Relaxed structures: amorphous Co78B16Hf6

A learned potential made each cell by melting and quenching, and DFT then relaxed it at 0 K.

A cell of the glass, with its volume free (16 B, 78 Co and 6 Hf atoms), relaxed in r2SCAN:
100
Lattice="10.1765 0 0 0 10.1765 0 0 0 10.1765" pbc="T T T"
Co 7.565 0.388 0.046
Co 0.054 0.195 0.051
Co 8.935 5.249 0.061
Co 1.099 2.37 0.154
Co 7.123 3.735 0.223
Hf 9.077 8.016 0.269
Co 3.591 2.278 0.417
Co 1.75 8.378 0.405
B 5.836 9.344 0.449
B 0.572 4.675 0.533
B 7.058 5.589 0.916
Co 6.543 7.541 0.894
Co 3.766 9.713 1.027
Co 3.925 7.164 1.334
Co 1.737 6.179 1.577
Co 2.002 0.785 1.726
Co 5.5 0.874 1.713
Co 5.438 3.37 1.742
B 10.002 5.867 1.675
B 7.08 9.491 1.655
Co 7.625 1.895 1.803
Co 3.682 4.844 1.835
B 0.607 9.439 1.815
Co 10.08 1.62 2.025
Co 1.618 3.613 1.97
Co 9.326 3.795 1.995
Co 8.221 6.199 2.421
B 7.837 8.147 2.44
Co 8.93 9.847 2.4
Co 5.695 5.902 2.492
Co 10.164 7.677 2.734
Co 2.353 8.523 2.706
Co 3.59 2.613 2.84
Co 7.208 3.966 2.969
Hf 5.27 8.526 2.98
B 2.647 4.442 3.477
Co 3.425 0.518 3.558
Co 0.711 5.303 3.627
Co 3.284 6.447 3.642
Co 7.01 0.065 3.68
Co 5.819 2.066 3.728
Co 8.623 1.867 3.906
Co 0.694 9.922 3.932
Co 4.769 4.463 4.095
Hf 1.329 2.422 4.217
Co 8.092 8.088 4.395
Co 9.073 4.04 4.454
Co 7.108 5.773 4.462
Co 1.312 7.399 4.685
Co 3.402 8.675 4.782
B 8.568 10.127 5.016
Co 5.114 0.069 5.061
Co 5.27 6.972 5.112
Co 6.706 3.62 5.337
Co 9.392 6.371 5.305
Co 2.462 4.772 5.386
Co 4.231 2.496 5.462
Co 9.902 1.291 5.828
Co 7.146 1.386 5.839
Co 9.826 8.857 5.948
Co 2.806 0.637 6.005
B 8.144 4.865 6.082
Co 0.368 4.277 6.238
Co 3.222 6.759 6.161
Co 6.85 9.024 6.166
Co 4.595 4.643 6.526
Co 1.964 8.745 6.518
Co 7.132 6.689 6.614
Co 2.211 2.818 6.792
B 0.809 0.087 6.946
B 5.774 2.769 6.882
Co 8.678 3.035 7.01
Co 0.833 6.645 6.961
Co 4.437 8.821 7.009
Co 5.256 0.78 7.198
Co 6.665 4.476 7.699
Co 5.089 6.692 7.681
Co 9.013 5.477 7.773
Co 8.804 7.754 7.753
Hf 8.523 0.265 7.851
Co 2.635 5.105 7.852
Co 0.567 1.678 8.099
Co 4.316 2.846 8.305
Co 2.686 7.522 8.316
Co 0.564 8.848 8.446
Co 6.836 2.214 8.497
Co 6.596 8.652 8.59
Co 0.386 3.985 8.671
Hf 2.685 0.294 8.809
B 2.31 2.849 8.802
B 8.308 3.87 8.818
Co 7.163 6.366 9.056
Co 0.779 6.328 9.305
Co 5.197 0.584 9.426
Co 4.461 8.173 9.565
Hf 4.943 5.169 9.787
Co 8.996 2.305 9.853
Co 2.447 4.428 10.05
B 2.749 6.485 10
B 5.598 2.406 10.111

A cell of the glass, with its volume free (16 B, 78 Co and 6 Hf atoms), relaxed in r2SCAN:
100
Lattice="10.1678 0 0 0 10.1678 0 0 0 10.1678" pbc="T T T"
Co 5.6 0.531 0.037
Co 9.974 5.705 0.153
B 4.301 2.016 0.446
Co 7.496 5.522 0.517
Co 6.12 8.148 0.68
Co 1.178 3.661 0.845
B 1.135 10.094 0.806
Co 6.164 3.223 0.938
Co 5.101 5.481 0.874
Co 0.701 7.879 1.049
Co 8.76 3.541 1.145
Co 3.68 3.723 1.335
Co 2.344 5.798 1.257
Hf 3.548 9.492 1.274
Co 9.235 9.525 1.362
Co 7.552 1.188 1.635
Co 2.46 1.663 1.563
Co 0.076 1.607 1.663
Co 8.543 7.188 1.751
B 6.075 9.943 1.841
Co 4.991 1.41 2.242
Co 4.085 7.215 2.186
Co 6.308 6.731 2.549
B 7.243 2.87 2.668
Hf 10.156 5.342 2.799
Co 1.299 9.791 2.798
Co 7.552 4.813 2.917
Co 7.503 8.947 2.898
Co 2.062 3.611 3.07
Co 1.795 7.288 3.112
Co 9.151 0.42 3.42
Co 9.117 2.878 3.415
Co 5.122 9.135 3.438
Hf 5.091 3.645 3.53
Co 3.426 5.464 3.474
Co 9.831 8.27 3.623
B 3.209 8.583 3.599
Co 1.023 1.754 3.858
Hf 3.475 0.852 4.27
Hf 6.703 0.978 4.251
Co 8.043 6.971 4.256
Co 5.189 6.853 4.489
B 1.904 5.159 4.615
B 6.617 5.377 4.639
B 0.227 10.085 4.919
Co 1.757 8.848 4.99
Co 7.236 3.36 5.05
Co 0.502 6.508 5.103
Co 0.53 3.798 5.246
B 4.09 8.623 5.187
Co 2.917 3.28 5.295
Co 6.627 8.564 5.276
Co 2.946 6.887 5.413
Co 9.25 1.768 5.475
Co 8.678 5.151 5.486
Co 8.574 9.707 5.795
Co 4.725 4.996 5.861
Co 1.469 1.121 5.997
Co 5.252 2.507 6.046
Co 5.144 10.05 6.271
Co 6.805 6.409 6.435
Co 8.965 7.405 6.643
B 1.286 7.519 6.626
Co 2.415 5.088 6.737
Co 4.813 7.463 6.867
Co 8.831 3.423 7.04
Co 0.487 9.281 6.988
Co 3.012 9.296 6.967
Co 3.51 1.549 7.105
Co 6.509 4.227 7.249
B 3.874 3.568 7.252
Co 0.198 5.304 7.259
Co 1.457 3 7.441
Hf 7.157 1.246 7.469
Co 6.901 8.601 7.611
Co 9.874 1.308 7.703
B 8.803 9.251 7.822
B 1.709 0.473 7.942
Co 2.748 7.122 7.95
Co 8.316 5.646 8.28
Co 4.322 5.167 8.387
Co 0.29 7.313 8.52
Co 5.242 2.745 8.793
Co 4.782 8.902 8.789
Co 6.136 6.696 8.878
Co 1.816 5.129 9.047
Co 10.039 3.583 9.085
Co 3.483 0.756 9.164
Co 7.687 3.508 9.178
Co 2.943 3.135 9.323
Co 2.085 9.011 9.304
B 6.035 4.597 9.394
Co 10.03 9.607 9.353
Co 1.217 1.499 9.624
Co 8.375 7.636 9.607
Co 7.611 9.808 9.638
B 6.989 1.798 9.842
B 1.833 7 9.838
Co 8.987 1.555 9.855
Co 3.881 7.116 9.988

A cell of the glass, with its volume free (16 B, 78 Co and 6 Hf atoms), relaxed in r2SCAN:
100
Lattice="10.1833 0 0 0 10.1833 0 0 0 10.1833" pbc="T T T"
Co 4.171 9.479 0.248
Co 6.7 2.681 0.413
Co 8.61 6.359 0.359
B 2.153 9.137 0.588
Co 2.175 0.941 0.756
B 5.448 0.982 0.766
B 8.688 2.107 0.842
Co 4.659 6.307 0.949
Co 4.085 2.433 1.043
B 2.356 6.315 0.963
Co 0.537 7.935 1.146
B 4.866 4.269 1.152
Co 0.383 5.073 1.233
Co 9.692 0.289 1.278
B 6.74 6.752 1.326
Co 0.411 2.696 1.478
Co 8.032 8.361 1.532
Co 8.428 4.162 1.663
Co 2.767 4.431 1.698
Co 7.193 0.562 1.823
Co 5.719 8.599 1.774
Co 3.34 7.969 2.081
Co 6.367 5.048 2.306
Co 4.222 0.313 2.394
Co 1.671 9.664 2.583
Co 1.659 6.265 2.774
Co 8.514 2.241 2.856
Hf 5.755 2.575 2.891
Hf 9.117 6.45 3.083
Hf 2.564 2.239 3.234
B 7.298 9.232 3.21
Co 4.032 5.59 3.328
Co 9.35 9.193 3.33
B 0.85 7.963 3.415
Co 0.251 1.155 3.543
Co 0.286 3.963 3.455
B 2.225 4.602 3.79
Hf 6.078 7.082 3.858
Co 5.541 9.621 4.025
Co 7.796 4.35 4.165
B 5.742 4.649 4.252
Co 7.47 0.83 4.412
Co 2.635 7.688 4.499
B 0.938 9.509 4.505
Co 3.012 10.044 4.521
Co 4.648 1.431 4.839
Co 4.077 3.827 4.96
Co 0.911 5.931 4.958
Co 9.284 2.534 5.089
B 9.595 4.711 5.171
B 2.832 5.458 5.165
Co 7.731 8.679 5.196
Co 10.166 7.931 5.356
Co 6.575 2.802 5.521
Co 8.202 6.316 5.642
Co 9.404 0.103 5.704
Co 1.309 1.258 5.673
Co 1.55 3.687 5.675
Co 4.494 6.282 5.734
B 3.089 2.287 5.831
Co 4.409 8.586 5.817
Co 5.997 0.197 6.317
Co 6.255 5.013 6.269
Co 1.619 9.272 6.495
Co 8.44 4.036 6.648
Co 3.628 0.399 6.853
Co 6.345 7.561 6.875
Co 7.892 1.576 6.98
Co 4.774 2.475 7.039
Co 10.072 5.785 7.134
Co 3.545 4.436 7.19
Hf 2.449 6.886 7.181
Co 8.919 7.974 7.246
Co 10.092 2.345 7.319
Co 2.212 2.111 7.757
Co 7.467 9.529 7.828
Co 10.034 0.026 7.924
Co 1.354 4.246 8.046
Co 6.725 3.53 8.134
Co 7.658 5.939 8.08
Co 4.855 9.009 8.21
Co 5.053 6.06 8.314
Co 6.034 1.271 8.613
Co 0.731 8.121 8.628
Co 2.353 9.799 8.714
B 9.371 6.796 8.821
Co 3.865 1.316 9.207
Co 4.699 3.593 9.236
Hf 9.118 3.949 9.313
Co 8.28 1.081 9.385
Co 0.412 1.638 9.547
Co 3.161 5.243 9.486
Co 0.931 5.995 9.5
Co 6.492 7.492 9.579
Co 2.911 7.591 9.735
Co 8.884 8.8 9.654
Co 2.111 3.18 10.008
B 0.63 9.747 9.951
Co 6.558 9.702 9.989
Co 6.545 5.04 10.085

A cell of the glass, with its volume free (16 B, 78 Co and 6 Hf atoms), relaxed in r2SCAN:
100
Lattice="10.1728 0 0 0 10.1728 0 0 0 10.1728" pbc="T T T"
Co 6.916 1.827 0.047
Co 2.074 6.303 0.123
Co 4.992 3.517 0.21
B 1.372 4.341 0.607
Co 10.046 6.95 0.717
Co 3.037 2.207 0.923
Co 9.511 9.297 0.881
Co 9.267 1.609 0.984
Co 9.55 4.418 1.014
Co 1.993 8.459 1.221
Co 3.228 4.625 1.411
Co 5.556 5.397 1.572
Co 7.829 5.938 1.627
Co 4.034 7.273 1.633
Co 3.686 10.024 1.633
Co 5.38 1.387 1.684
Co 1.123 0.529 1.834
Co 7.47 3.289 1.785
Co 5.884 9.003 1.818
Co 7.583 0.461 2.123
Co 1.003 3.041 2.132
Co 4.922 3.409 2.595
B 2.666 1.498 2.704
B 9.429 6.699 2.701
Co 8.226 8.325 2.838
B 9.474 10.111 2.779
Hf 1.386 5.663 2.929
Co 0.538 8.291 2.893
Co 6.113 7.063 3.091
B 2.665 7.727 3.191
Co 9.143 4.681 3.312
Co 9.332 2.052 3.356
B 5.029 10.076 3.361
Co 2.846 3.516 3.573
Co 4.036 5.79 3.566
Co 2.65 9.64 3.641
Co 6.665 4.713 3.669
B 7.967 6.439 3.688
B 6.485 9.156 3.742
Co 4.064 1.465 4.148
Hf 6.692 1.956 4.1
Co 1.469 1.697 4.238
Co 8.179 10.135 4.456
B 8.599 3.507 4.804
Co 9.597 7.159 4.833
Co 0.515 3.761 4.942
Co 4.748 3.753 4.929
Co 1.873 7.387 5.05
Hf 0.483 9.695 5.015
Hf 4.423 8.039 5.079
Co 7.297 7.937 5.174
Co 5.69 10.121 5.382
Co 2.837 5.279 5.541
Co 8.083 5.456 5.472
Co 5.682 5.816 5.555
Co 9.35 1.779 5.772
Co 2.977 0.396 5.923
Co 2.637 2.952 5.917
Co 6.947 3.533 6.054
B 1.209 1.546 6.247
Co 0.457 5.609 6.484
Co 4.912 1.885 6.565
Co 7.253 1.089 6.703
Co 8.725 9.402 6.694
B 6.387 7.25 6.794
Co 0.425 7.956 6.98
Co 8.421 7.034 7.175
Co 2.614 8.589 7.179
B 1.951 4.372 7.312
B 8.51 2.522 7.433
Co 0.5 2.966 7.494
Hf 4.459 4.34 7.51
Co 8.76 4.5 7.473
Co 4.432 9.875 7.643
Co 0.802 0.219 7.75
Co 4.656 7.159 7.668
Co 6.649 9.051 7.697
Co 6.667 5.496 7.833
Co 2.636 1.811 7.926
Co 2.284 6.361 7.957
Co 6.627 2.915 8.234
B 6.2 0.815 8.4
Co 8.931 0.861 8.634
B 0.181 6.767 8.614
Co 8.989 8.396 8.947
Co 0.536 4.858 8.989
Co 4.539 1.79 9.096
Co 1.183 8.466 9.225
Co 2.695 3.9 9.266
Co 8.835 3.202 9.392
Co 8.615 5.959 9.361
Co 3.582 8.15 9.517
Co 2.603 0.227 9.665
Co 4.345 5.807 9.707
Co 0.946 2.249 9.825
Hf 6.414 7.381 9.844
B 0.519 0.226 9.867
Co 5.145 9.899 9.906
Co 6.946 4.554 9.968
Co 7.43 9.787 10.027
